Relaxed structures from a DFT study of a regular O atom near the interface of amorphous HfO2 on amorphous InGa3Zn2O8

They can include metastable forms and reference structures, such as a clean host or a free molecule. Learned potentials proposed many of the starting structures, and made any amorphous part.

A reaction's end (Ga30HHf40In10O160Zn20, charge +1), relaxed in r2SCAN:
261
Lattice="11 0 0 0 11 0 0 0 25.96" pbc="T T T"
Ga 0.945 4.821 0.199
O 0.695 1.304 0.341
Ga 1.875 9.331 0.544
O 4.333 10.978 0.648
O 4.578 5.723 0.734
O 0.639 7.993 0.794
O 10.337 5.806 0.942
O 3.521 8.448 0.9
Zn 4.815 1.876 0.989
In 9.773 2.443 1.073
O 7.739 9.946 1.329
Zn 7.328 0.843 1.725
O 1.893 5.485 1.691
O 7.231 5.859 1.709
Zn 7.131 7.958 1.792
In 9.827 9.811 1.828
O 1.073 10.342 1.918
Ga 1.439 1.283 2.103
O 6.26 2.619 2.139
Zn 5.752 4.572 2.079
Ga 4.545 9.773 2.09
O 3.195 2.015 2.168
O 0.622 3.023 2.348
Ga 0.557 6.754 2.271
O 9.095 7.767 2.329
O 9.377 0.863 2.453
O 8.932 3.716 2.549
Ga 8.938 5.603 2.537
In 3.513 6.767 2.45
Zn 2.688 3.825 2.703
O 5.272 8.078 2.857
O 5.802 0.058 2.978
O 1.746 7.853 3.156
O 4.28 4.912 3.383
O 3.376 10.163 3.469
Zn 7.584 2.867 3.633
O 10.627 5.785 3.557
Zn 4.082 1.006 3.706
Ga 1.535 9.665 3.719
Ga 0.194 4.052 3.857
O 1.19 0.762 4.039
O 10.322 9.648 3.98
O 8.204 6.051 4.294
In 10.093 0.801 4.486
In 9.079 7.958 4.486
Ga 6.763 10.659 4.476
O 1.923 4.254 4.552
Ga 5.465 7.9 4.715
O 7.122 8.896 4.698
O 8.02 1.004 4.916
O 3.492 6.922 4.878
O 10.252 2.967 5.008
O 6.634 3.558 5.116
Ga 3.474 5.072 5.149
O 3.698 1.997 5.248
Ga 7.222 5.205 5.551
O 1.631 9.351 5.582
O 5.904 6.453 5.721
O 5.863 0.264 5.968
In 1.901 1.301 5.981
Ga 2.769 8.058 6.109
Zn 5.06 2.935 6.166
O 4.579 8.731 6.348
O 10.804 0.344 6.531
O 9.734 7.928 6.458
Ga 7.423 1.177 6.744
Zn 0.02 9.339 6.663
Ga 10.404 3.437 6.773
O 4.064 4.56 6.831
Ga 4.727 10.429 7.118
O 1.017 2.682 7.283
O 7.912 5.222 7.289
O 10.501 5.18 7.273
O 3.014 0.075 7.379
Zn 5.639 7.253 7.412
O 9.042 2.355 7.535
O 6.267 2.35 7.596
Ga 9.077 6.658 7.617
O 2.001 7.491 7.685
O 8.262 10.792 7.744
Ga 9.88 0.66 8.145
Zn 0.899 5.936 8.217
O 7.377 7.697 8.222
In 7.647 3.639 8.691
Ga 4.184 4.724 8.748
O 0.356 9.858 8.661
O 5.731 10.477 8.654
Ga 7.39 9.471 8.831
O 4.506 6.718 8.883
Ga 2.164 10.395 8.868
Zn 1.733 2.724 8.976
Zn 5.396 1.627 9.235
O 3.718 2.943 9.158
O 10.155 6.937 9.207
Ga 2.808 7.46 9.42
O 5.965 4.68 9.544
O 2.334 5.535 9.55
O 3.417 9.239 9.56
O 1.902 0.822 9.963
O 9.855 1.049 9.971
Ga 10.655 8.697 9.982
O 7.117 2.12 10.126
O 8.879 9.399 10.11
In 6.284 6.666 10.187
O 8.836 4.198 10.454
O 6.33 8.839 10.473
O 1.299 7.889 10.595
O 1.152 3.224 10.742
Ga 9.518 5.908 10.695
Ga 4.813 9.971 10.657
O 4.695 0.793 10.821
Zn 0.383 0.363 11
Ga 8.264 0.958 10.96
In 3.163 2.115 11.206
O 8.116 6.916 11.188
Ga 1.824 4.951 11.333
Ga 7.869 8.863 11.644
Zn 7.339 3.506 11.655
O 3.456 4.114 11.739
O 10.983 5.405 11.652
O 5.118 6.625 11.928
O 10.966 9.591 11.856
In 10.325 3.15 12.015
O 7.469 10.746 12.098
O 4.411 9.436 12.379
O 8.476 2.049 12.485
Ga 1.06 8.074 12.494
Ga 4.752 5.008 12.593
O 0.162 1.23 12.693
O 2.064 6.384 12.813
O 6.12 3.856 13.017
Zn 5.608 8.093 13.142
O 2.986 1.276 13.202
O 1.058 3.692 13.376
O 7.501 8.362 13.354
Zn 10.358 10.55 13.441
O 10.529 7.429 13.455
O 9.445 4.418 13.609
H 3.803 1.566 13.677
Zn 3.379 10.164 13.711
Hf 0.179 5.525 13.863
Hf 7.201 0.748 13.994
O 1.99 8.677 14.074
Hf 1.255 1.979 14.354
O 4.291 5.201 14.435
Zn 8.883 7.591 14.425
O 8.806 10.7 14.583
O 5.308 1.805 14.746
Hf 3.124 6.927 14.678
O 4.885 7.934 14.936
Hf 5.617 3.834 15.107
O 0.429 0.031 15.177
O 7.967 2.083 15.341
O 10.506 2.436 15.288
O 1.663 5.684 15.304
O 6.152 10.477 15.252
O 3.108 10.649 15.524
Hf 9.03 3.987 15.59
O 7.189 4.964 15.561
O 2.524 2.63 15.718
O 10.157 5.713 15.684
Hf 9.622 0.85 16.08
O 8.044 7.801 16.124
Hf 1.423 9.505 16.235
Hf 4.712 0.566 16.355
Hf 6.214 8.694 16.368
O 2.642 7.708 16.566
O 10.969 8.024 16.704
O 5.357 3.843 17.084
Hf 0.742 6.128 17.055
O 0.259 3.921 17.168
O 10.164 10.336 17.441
O 5.518 7.144 17.543
Hf 2.063 3.092 17.552
O 8.552 4.259 17.582
O 4.838 9.739 17.551
O 6.152 1.122 17.688
Hf 6.91 5.548 17.753
Hf 9.161 8.435 17.774
O 3.647 1.712 17.945
O 9.492 1.779 17.889
O 7.477 9.604 17.93
O 2.176 10.001 17.948
O 2.385 5.041 18.024
Hf 3.678 8.08 18.389
O 1.107 1.578 18.561
O 8.263 6.784 18.67
Hf 5.424 2.757 18.847
Hf 10.096 3.591 18.823
O 10.811 5.735 18.882
O 1.715 7.555 19.052
Hf 10.3 0.399 19.192
Hf 6.67 10.977 19.337
Hf 2.821 0.375 19.395
O 6.174 4.71 19.392
O 10.166 8.392 19.561
O 3.918 6.491 19.706
O 7.099 2.068 19.848
Hf 1.856 5.664 19.945
O 4.815 0.9 20.038
O 3.537 9.42 20.033
O 0.946 3.811 20.125
O 8.577 10.773 20.134
O 8.92 4.473 20.198
O 0.912 10.706 20.247
O 10.007 2.057 20.433
O 4.269 3.406 20.409
Hf 9.508 6.429 20.422
Hf 0.948 8.719 20.588
O 6.311 9.743 20.978
O 2.484 1.562 21.105
Hf 4.817 5.301 21.152
Hf 7.739 3.254 21.34
O 0.448 6.717 21.298
O 8.158 7.647 21.33
Hf 0.685 2.303 21.496
O 2.738 5.549 21.753
Hf 8.255 9.589 21.844
Hf 4.501 9.005 21.856
Hf 4.317 1.98 22.011
O 6.703 4.873 21.966
O 5.403 7.146 22.023
O 10.386 9.411 21.983
O 2.394 8.385 22.09
O 9.181 5.608 22.416
O 6.321 2.117 22.509
O 4.31 10.925 22.511
O 4.327 3.945 22.889
Hf 7.322 6.636 22.941
O 8.787 2.781 22.986
O 0.549 3.484 23.08
Hf 1.729 6.729 23.092
O 0.53 0.922 23.193
O 7.337 8.664 23.511
O 8.793 10.735 23.515
Hf 10.793 10.144 23.787
Hf 9.717 4.381 23.905
O 3.246 1.686 24.003
O 0.436 8.178 23.977
O 4.36 8.888 24.009
Hf 7.173 2.167 24.423
O 3.198 6.334 24.4
O 0.399 5.763 24.508
O 5.886 5.928 24.471
Hf 3.994 10.827 24.545
Hf 1.342 2.172 24.641
O 6.14 0.271 24.673
O 8.602 6.46 24.692
Hf 4.224 4.454 24.776
O 1.972 10.259 24.93
O 8.113 3.873 25.118
Hf 7.582 9.944 25.159
O 5.489 2.969 25.397
Hf 10.278 7.33 25.395
Hf 4.724 7.429 25.364
O 10.759 3.47 25.512
O 2.408 3.805 25.462
O 9.695 9.383 25.534
Zn 7.285 5.451 25.82
O 8.268 1.225 25.888
O 6.383 8.354 25.951

A reaction's end (Ga30HHf40In10O160Zn20, charge +1), relaxed in r2SCAN:
261
Lattice="11 0 0 0 11 0 0 0 25.96" pbc="T T T"
O 6.316 8.396 0.009
Ga 0.89 4.846 0.202
O 0.635 1.32 0.359
Ga 1.834 9.349 0.547
O 4.531 5.741 0.737
O 4.291 10.988 0.657
O 0.584 8.024 0.805
O 10.293 5.829 0.949
O 3.472 8.459 0.912
Zn 4.78 1.888 0.983
In 9.737 2.442 1.076
O 7.712 9.961 1.336
Zn 7.293 0.856 1.72
O 1.851 5.505 1.693
O 7.196 5.871 1.708
Zn 7.102 7.971 1.786
In 9.802 9.824 1.826
O 1.048 10.36 1.925
Ga 1.41 1.296 2.109
O 6.232 2.619 2.139
Zn 5.729 4.575 2.081
Ga 4.515 9.772 2.089
O 3.166 2.024 2.167
Ga 0.523 6.776 2.274
O 9.068 7.784 2.322
O 0.601 3.036 2.362
O 9.351 0.87 2.463
O 8.908 3.725 2.543
Ga 8.913 5.609 2.519
In 3.48 6.767 2.463
Zn 2.651 3.836 2.695
O 5.245 8.078 2.854
O 5.779 0.058 2.976
O 1.718 7.862 3.165
O 4.257 4.895 3.376
O 3.357 10.164 3.475
Zn 7.571 2.867 3.618
O 10.602 5.798 3.562
Zn 4.064 1.011 3.689
Ga 1.515 9.673 3.721
Ga 0.178 4.068 3.867
O 1.184 0.764 4.047
O 10.318 9.651 3.986
O 8.181 6.058 4.275
In 10.096 0.807 4.49
In 9.076 7.952 4.474
Ga 6.759 10.649 4.456
O 1.909 4.256 4.564
Ga 5.468 7.886 4.701
O 7.118 8.887 4.683
O 8.029 0.976 4.924
O 3.477 6.893 4.862
O 10.235 2.971 5.007
O 6.624 3.556 5.096
Ga 3.475 5.045 5.154
O 3.701 1.974 5.253
Ga 7.217 5.198 5.53
O 1.633 9.348 5.587
O 5.897 6.44 5.712
O 5.883 0.234 5.969
In 1.916 1.257 5.995
Zn 5.078 2.9 6.15
Ga 2.76 8.036 6.086
O 4.576 8.694 6.329
O 9.736 7.913 6.446
O 10.826 0.347 6.544
Zn 0.009 9.338 6.647
Ga 7.467 1.105 6.75
Ga 10.441 3.403 6.773
O 4.099 4.535 6.832
Ga 4.739 10.384 7.096
O 1.067 2.686 7.273
O 7.924 5.207 7.262
O 10.515 5.152 7.269
O 3.04 0.04 7.388
Zn 5.638 7.237 7.403
O 6.315 2.315 7.558
O 9.101 2.313 7.556
Ga 9.116 6.623 7.597
O 2.039 7.445 7.674
O 8.322 10.76 7.781
Ga 9.946 0.623 8.206
Zn 0.926 5.904 8.204
O 7.392 7.65 8.23
In 7.696 3.603 8.627
O 0.376 9.843 8.638
O 5.774 10.398 8.607
Ga 4.217 4.667 8.753
Ga 7.442 9.428 8.844
O 4.549 6.654 8.898
Ga 2.185 10.352 8.873
Zn 1.723 2.693 8.991
O 3.749 2.878 9.116
Zn 5.492 1.506 9.155
O 10.2 6.923 9.183
Ga 2.839 7.409 9.407
O 2.347 5.481 9.545
O 3.454 9.193 9.549
O 6.024 4.607 9.59
O 1.92 0.788 9.952
O 9.936 1.017 10.047
O 7.203 2.03 10.048
Ga 10.708 8.711 9.991
In 6.371 6.643 10.141
O 8.933 9.357 10.122
O 8.865 4.184 10.404
O 6.418 8.831 10.488
Ga 9.57 5.886 10.646
O 1.335 7.859 10.568
O 1.113 3.168 10.745
Ga 4.861 9.893 10.657
O 4.845 0.721 10.771
Ga 8.319 0.915 10.985
In 3.288 2.026 11.104
Zn 0.498 0.465 11.176
O 8.175 6.873 11.184
Ga 1.812 4.873 11.332
Zn 7.315 3.503 11.454
O 3.477 4.057 11.653
O 10.979 5.355 11.667
Ga 7.952 8.811 11.681
O 0.076 9.619 11.829
O 5.278 6.601 11.917
In 10.327 3.107 12.063
O 7.68 10.697 12.203
O 4.471 9.344 12.366
O 8.377 2.108 12.472
Ga 4.644 5.076 12.522
Ga 1.151 8.069 12.464
O 5.967 3.716 12.847
O 2.121 6.354 12.765
O 2.969 1.09 12.917
O 0.109 1.284 12.915
H 5.548 2.841 12.853
Zn 5.704 8.078 13.18
O 1.224 3.75 13.367
O 10.609 7.451 13.4
O 7.608 8.275 13.386
Zn 10.359 10.399 13.454
Zn 3.432 10.281 13.581
O 9.597 4.263 13.713
Hf 0.194 5.537 13.84
O 2.126 8.657 14.025
Hf 7.443 0.809 14.075
Hf 1.761 2.045 14.149
O 4.272 5.274 14.318
Zn 8.992 7.58 14.533
Hf 3.143 6.961 14.672
O 8.875 10.667 14.733
O 5.721 1.927 14.841
O 4.921 7.913 14.946
O 0.327 10.538 15.112
O 6.167 10.5 15.218
O 8.561 2.125 15.292
Hf 5.218 3.815 15.33
O 1.615 5.735 15.303
O 3.064 10.837 15.408
O 3.172 2.885 15.487
O 6.995 4.844 15.544
O 9.994 5.917 15.575
Hf 8.865 4.145 15.669
O 0.688 1.919 15.851
Hf 9.979 0.822 16.1
O 8.014 7.84 16.173
Hf 1.541 9.425 16.171
Hf 4.739 0.584 16.279
Hf 6.203 8.74 16.371
O 2.709 7.686 16.574
O 10.961 8.066 16.762
O 10.956 4.03 16.959
Hf 0.593 6.125 17.024
Hf 1.88 2.98 17.205
O 5.21 4.034 17.257
O 4.773 9.804 17.476
O 10.008 10.381 17.545
O 8.409 4.31 17.647
O 5.483 7.213 17.601
O 6.061 1.204 17.692
Hf 9.107 8.486 17.809
O 3.522 1.772 17.86
O 9.563 1.837 17.872
Hf 6.797 5.592 17.891
O 2.126 10.091 17.903
O 2.141 4.857 17.978
O 7.377 9.613 17.988
Hf 3.657 8.094 18.416
O 1.07 1.774 18.65
O 8.186 6.829 18.727
Hf 10.056 3.65 18.835
Hf 5.28 2.78 18.898
O 10.73 5.764 18.866
O 1.686 7.56 19.039
Hf 6.572 0.011 19.335
Hf 2.712 0.474 19.346
Hf 10.177 0.466 19.256
O 6.13 4.716 19.524
O 3.848 6.419 19.637
O 10.115 8.396 19.588
O 6.987 2.09 19.86
Hf 1.796 5.652 19.904
O 4.691 0.937 20.004
O 3.474 9.441 20.019
O 8.849 4.507 20.205
O 0.836 10.742 20.195
O 8.473 10.814 20.153
O 0.739 3.931 20.282
O 9.891 2.106 20.468
O 4.17 3.433 20.461
Hf 9.457 6.462 20.451
Hf 0.909 8.747 20.559
O 6.229 9.79 20.984
O 2.39 1.597 21.142
Hf 4.74 5.326 21.201
Hf 7.649 3.297 21.329
O 0.405 6.757 21.284
O 8.097 7.681 21.351
Hf 0.595 2.347 21.516
O 2.672 5.591 21.735
Hf 4.426 9.053 21.857
Hf 8.178 9.622 21.855
O 6.633 4.902 22.035
O 5.326 7.187 22.002
O 10.322 9.462 21.969
Hf 4.217 2.018 22.051
O 2.331 8.428 22.09
O 9.129 5.651 22.436
O 6.235 2.152 22.519
O 4.243 10.963 22.523
O 4.243 3.985 22.922
O 8.71 2.819 22.978
Hf 7.263 6.669 22.956
O 0.489 3.502 23.126
Hf 1.666 6.761 23.079
O 0.458 0.951 23.219
O 7.258 8.702 23.52
O 8.726 10.763 23.519
Hf 10.727 10.168 23.78
Hf 9.661 4.399 23.909
O 3.188 1.713 24.027
O 0.371 8.203 23.968
O 4.301 8.917 24.011
Hf 7.116 2.197 24.418
O 3.134 6.365 24.402
O 0.345 5.79 24.514
O 5.824 5.971 24.48
Hf 3.941 10.852 24.557
O 6.085 0.303 24.683
Hf 1.28 2.192 24.657
O 8.538 6.507 24.709
Hf 4.16 4.489 24.812
O 1.926 10.282 24.939
O 8.059 3.9 25.122
Hf 7.529 9.975 25.168
O 5.437 3.002 25.407
Hf 10.227 7.356 25.397
Hf 4.665 7.463 25.365
O 10.701 3.496 25.529
O 2.352 3.823 25.486
O 9.643 9.409 25.53
Zn 7.225 5.476 25.816
O 8.217 1.247 25.886

A reaction's end (Ga30HHf40In10O160Zn20, charge +1), relaxed in HSE06:
261
Lattice="11 0 0 0 11 0 0 0 25.96" pbc="T T T"
Ga 0.92 4.84 0.185
O 0.68 1.321 0.356
Ga 1.85 9.337 0.556
O 4.321 10.984 0.65
O 4.553 5.742 0.725
O 0.628 7.99 0.79
O 10.314 5.824 0.935
O 3.501 8.461 0.899
Zn 4.785 1.886 1
In 9.768 2.446 1.092
O 7.73 9.957 1.319
Zn 7.312 0.849 1.72
O 1.867 5.485 1.679
O 7.215 5.859 1.713
Zn 7.109 7.962 1.796
In 9.795 9.818 1.847
O 1.035 10.342 1.926
Ga 1.413 1.279 2.122
O 6.24 2.62 2.142
Zn 5.733 4.581 2.093
Ga 4.522 9.779 2.094
O 3.165 2.016 2.18
Ga 0.538 6.751 2.265
O 9.07 7.779 2.343
O 0.598 3.01 2.375
In 3.488 6.77 2.44
O 9.359 0.868 2.466
O 8.913 3.719 2.548
Ga 8.918 5.604 2.547
Zn 2.652 3.831 2.706
O 5.236 8.081 2.861
O 5.779 0.054 2.984
O 1.732 7.849 3.14
O 4.245 4.927 3.373
O 10.611 5.774 3.542
O 3.342 10.169 3.454
Zn 7.567 2.867 3.636
Zn 4.047 1.004 3.713
Ga 1.514 9.657 3.72
Ga 0.174 4.049 3.873
O 10.283 9.649 3.984
O 1.165 0.748 4.059
O 8.199 6.054 4.303
In 10.072 0.794 4.498
In 9.042 7.966 4.493
Ga 6.737 10.656 4.48
O 1.904 4.266 4.555
Ga 5.435 7.894 4.716
O 7.09 8.893 4.682
O 7.999 0.989 4.931
O 3.474 6.923 4.88
O 10.249 2.956 5.023
O 6.603 3.577 5.099
Ga 3.451 5.08 5.148
O 3.673 1.97 5.273
Ga 7.207 5.208 5.552
O 1.6 9.322 5.573
O 5.892 6.455 5.717
O 5.843 0.244 5.976
In 1.882 1.278 5.999
Ga 2.752 8.052 6.114
Zn 5.043 2.935 6.163
O 4.558 8.721 6.345
O 10.771 0.328 6.537
O 9.708 7.913 6.454
Zn 0.001 9.325 6.672
Ga 7.393 1.149 6.754
Ga 10.404 3.414 6.79
O 4.047 4.559 6.825
Ga 4.709 10.411 7.127
O 1.001 2.638 7.31
O 7.905 5.21 7.285
O 10.493 5.157 7.275
O 2.992 0.041 7.382
Zn 5.622 7.241 7.415
O 9.027 2.35 7.544
O 6.257 2.342 7.59
Ga 9.067 6.642 7.617
O 2.001 7.466 7.685
O 8.237 10.781 7.754
Ga 9.848 0.659 8.139
Zn 0.885 5.928 8.22
O 7.359 7.678 8.222
In 7.632 3.632 8.684
O 0.363 9.827 8.661
O 5.718 10.445 8.65
Ga 4.169 4.71 8.75
Ga 7.379 9.446 8.833
O 4.493 6.697 8.891
Ga 2.154 10.376 8.885
Zn 1.748 2.68 9.004
Zn 5.364 1.644 9.242
O 3.713 2.94 9.183
O 10.138 6.912 9.207
Ga 2.795 7.439 9.421
O 5.962 4.678 9.538
O 2.321 5.513 9.553
O 3.403 9.217 9.573
O 1.9 0.8 9.979
O 9.826 1.014 9.961
Ga 10.658 8.683 9.979
O 7.1 2.12 10.113
O 8.88 9.346 10.097
In 6.259 6.654 10.198
O 8.815 4.182 10.465
O 6.323 8.823 10.476
O 1.288 7.862 10.591
O 1.099 3.197 10.745
Ga 9.502 5.888 10.689
Ga 4.802 9.955 10.659
O 4.691 0.775 10.815
Zn 0.368 0.396 11.017
Ga 8.25 0.973 10.95
O 8.094 6.886 11.182
In 3.149 2.059 11.284
Ga 1.791 4.899 11.319
Zn 7.275 3.503 11.636
Ga 7.872 8.827 11.626
O 3.424 4.085 11.747
O 10.968 5.404 11.654
O 10.989 9.586 11.846
O 5.104 6.613 11.935
In 10.277 3.161 12.045
O 7.519 10.718 12.077
O 4.406 9.451 12.387
O 8.382 2.054 12.492
Ga 1.06 8.062 12.487
Ga 4.69 5.011 12.599
O 0.017 1.249 12.695
O 2.059 6.378 12.82
O 6.072 3.866 13.02
Zn 5.59 8.111 13.133
O 2.869 1.226 13.176
O 7.495 8.357 13.343
O 1.045 3.691 13.367
O 10.528 7.426 13.446
Zn 10.381 10.517 13.442
O 9.446 4.419 13.626
Zn 3.289 10.313 13.599
Hf 0.195 5.525 13.85
Hf 7.259 0.703 13.951
H 4.373 1.752 14.101
O 1.992 8.691 14.059
Hf 1.294 1.944 14.284
Zn 8.864 7.548 14.41
O 4.303 5.236 14.455
O 8.811 10.689 14.581
O 5.159 1.837 14.7
Hf 3.116 6.968 14.678
O 4.902 7.923 14.943
Hf 5.666 3.926 15.104
O 0.413 0.018 15.173
O 7.903 2.088 15.308
O 10.48 2.415 15.273
O 1.657 5.719 15.306
O 6.129 10.528 15.267
O 3.095 10.643 15.508
Hf 9.081 3.976 15.613
O 7.222 5.013 15.567
O 2.452 2.631 15.724
O 10.149 5.733 15.667
Hf 9.613 0.855 16.077
O 8.053 7.843 16.12
Hf 1.443 9.512 16.222
Hf 4.663 0.477 16.432
Hf 6.219 8.691 16.352
O 2.646 7.73 16.569
O 10.966 8.04 16.725
Hf 0.706 6.132 17.043
O 5.387 3.852 17.073
O 0.196 3.933 17.152
Hf 2.008 3.088 17.537
O 4.819 9.731 17.536
O 10.13 10.352 17.451
O 8.531 4.261 17.585
O 5.528 7.164 17.55
O 6.121 1.128 17.705
Hf 6.906 5.552 17.773
Hf 9.148 8.457 17.78
O 3.617 1.729 17.949
O 9.479 1.792 17.882
O 7.45 9.611 17.945
O 2.185 10.03 17.94
O 2.332 5.034 18.016
Hf 3.66 8.075 18.402
O 1.079 1.584 18.57
O 8.257 6.795 18.669
Hf 5.401 2.766 18.847
Hf 10.07 3.603 18.836
O 10.796 5.743 18.891
O 1.705 7.573 19.069
Hf 10.289 0.418 19.191
Hf 2.796 0.386 19.41
O 6.154 4.71 19.398
Hf 6.664 10.997 19.358
O 10.142 8.395 19.574
O 3.889 6.471 19.687
O 7.07 2.08 19.861
Hf 1.825 5.673 19.938
O 4.789 0.912 20.04
O 3.556 9.428 20.024
O 0.912 3.821 20.133
O 8.568 10.786 20.143
O 8.891 4.481 20.199
O 0.899 10.702 20.238
O 9.998 2.065 20.43
O 4.259 3.412 20.419
Hf 9.484 6.437 20.425
Hf 0.909 8.721 20.602
O 6.306 9.772 20.996
O 2.457 1.578 21.115
Hf 4.781 5.309 21.16
O 0.424 6.726 21.304
O 8.146 7.66 21.34
Hf 7.695 3.282 21.351
Hf 0.661 2.318 21.508
O 2.71 5.565 21.747
Hf 4.49 9.027 21.86
Hf 8.247 9.6 21.853
Hf 4.293 1.993 22.019
O 6.663 4.895 21.971
O 5.378 7.165 22.008
O 10.374 9.428 21.994
O 2.378 8.396 22.079
O 9.141 5.608 22.412
O 6.293 2.143 22.523
O 4.288 10.942 22.52
O 4.292 3.957 22.892
Hf 7.296 6.652 22.94
O 8.754 2.8 22.984
O 0.518 3.49 23.093
Hf 1.713 6.749 23.091
O 0.51 0.936 23.207
O 7.319 8.677 23.51
O 8.784 10.732 23.527
Hf 10.782 10.154 23.802
Hf 9.69 4.393 23.908
O 3.219 1.692 24.014
O 0.423 8.191 23.979
O 4.34 8.905 24.009
Hf 7.146 2.188 24.435
O 3.18 6.351 24.397
O 0.376 5.776 24.501
O 5.861 5.95 24.47
Hf 3.974 10.84 24.554
O 6.129 0.284 24.682
Hf 1.318 2.188 24.654
O 8.589 6.477 24.682
Hf 4.201 4.475 24.777
O 1.953 10.269 24.947
O 8.081 3.899 25.101
Hf 7.568 9.951 25.159
O 5.458 2.988 25.404
Hf 10.263 7.342 25.395
Hf 4.703 7.447 25.367
O 10.732 3.484 25.525
O 2.382 3.823 25.453
O 9.684 9.389 25.541
Zn 7.272 5.48 25.816
O 8.253 1.262 25.897
O 6.365 8.363 25.955
